Relaxed structures from a DFT study of a free-standing 1.21 nm thick (110) film of Rh (Fm-3m); 9 atomic layers, with 9.8 Cl atoms/nm² adsorbed in an ordered layer on the top face

They can include metastable forms, forms that only their symmetry keeps from distorting, and reference structures, such as a clean host or a free molecule. Many lattices were held, and may come from another functional.

A film (1 Cl and 9 Rh atoms), relaxed in PBEsol:
10
Lattice="2.6902 0 0 0 3.8045 0 0 0 25.8" pbc="T T F"
Rh 0.07 0.006 7.68
Rh 1.416 1.908 8.865
Rh 0.074 0.006 10.221
Rh 1.421 1.908 11.576
Rh 0.077 0.006 12.855
Rh 1.424 1.908 14.201
Rh 0.079 0.006 15.573
Rh 1.424 1.908 16.882
Rh 0.079 0.005 18.153
Cl 0.079 3.801 20.366

A film (1 Cl and 9 Rh atoms), relaxed in PBEsol:
10
Lattice="2.6902 0 0 0 3.8045 0 0 0 25.8" pbc="T T F"
Rh 0.009 3.748 7.731
Rh 1.354 1.846 8.924
Rh 0.009 3.748 10.279
Rh 1.354 1.846 11.632
Rh 0.009 3.748 12.91
Rh 1.354 1.846 14.249
Rh 0.009 3.748 15.587
Rh 1.354 1.846 16.884
Rh 0.009 3.748 18.234
Cl 0.009 1.846 19.677

A film (1 Cl and 9 Rh atoms), relaxed in r2SCAN:
10
Lattice="2.6902 0 0 0 3.8045 0 0 0 25.8" pbc="T T F"
Rh 0.009 3.748 7.663
Rh 1.354 1.846 8.868
Rh 0.009 3.748 10.234
Rh 1.354 1.846 11.606
Rh 0.009 3.748 12.899
Rh 1.354 1.846 14.248
Rh 0.009 3.748 15.602
Rh 1.354 1.846 16.917
Rh 0.009 3.748 18.284
Cl 0.009 1.846 19.785

A film (1 Cl and 9 Rh atoms, net moment 1.1 μB), relaxed in r2SCAN:
10
Lattice="2.6902 0 0 0 3.8045 0 0 0 25.8" pbc="T T F"
Rh 0.009 3.748 7.66
Rh 1.354 1.846 8.858
Rh 0.009 3.748 10.245
Rh 1.354 1.846 11.606
Rh 0.009 3.748 12.899
Rh 1.354 1.846 14.252
Rh 0.009 3.748 15.601
Rh 1.354 1.846 16.917
Rh 0.009 3.748 18.283
Cl 0.009 1.846 19.785

A film (1 Cl and 9 Rh atoms), relaxed in PBEsol:
10
Lattice="2.6902 0 0 0 3.8045 0 0 0 25.8" pbc="T T F"
Rh 0.009 0.099 7.656
Rh 1.354 2.001 8.844
Rh 0.009 0.099 10.205
Rh 1.354 2.001 11.55
Rh 0.009 0.099 12.843
Rh 1.354 2.001 14.17
Rh 0.009 0.099 15.531
Rh 1.354 2.001 16.823
Rh 0.009 0.099 18.146
Cl 1.354 0.099 20.049

A film (1 Cl and 9 Rh atoms), relaxed in r2SCAN:
10
Lattice="2.6902 0 0 0 3.8045 0 0 0 25.8" pbc="T T F"
Rh 0.009 0.099 7.588
Rh 1.354 2.001 8.794
Rh 0.009 0.099 10.16
Rh 1.354 2.001 11.533
Rh 0.009 0.099 12.835
Rh 1.354 2.001 14.172
Rh 0.009 0.099 15.554
Rh 1.354 2.001 16.857
Rh 0.009 0.099 18.2
Cl 1.354 0.099 20.125

A film (1 Cl and 9 Rh atoms, net moment 0.9 μB), relaxed in r2SCAN:
10
Lattice="2.6902 0 0 0 3.8045 0 0 0 25.8" pbc="T T F"
Rh 0.009 0.099 7.585
Rh 1.354 2.001 8.787
Rh 0.009 0.099 10.17
Rh 1.354 2.001 11.534
Rh 0.009 0.099 12.834
Rh 1.354 2.001 14.174
Rh 0.009 0.099 15.554
Rh 1.354 2.001 16.856
Rh 0.009 0.099 18.2
Cl 1.354 0.099 20.125
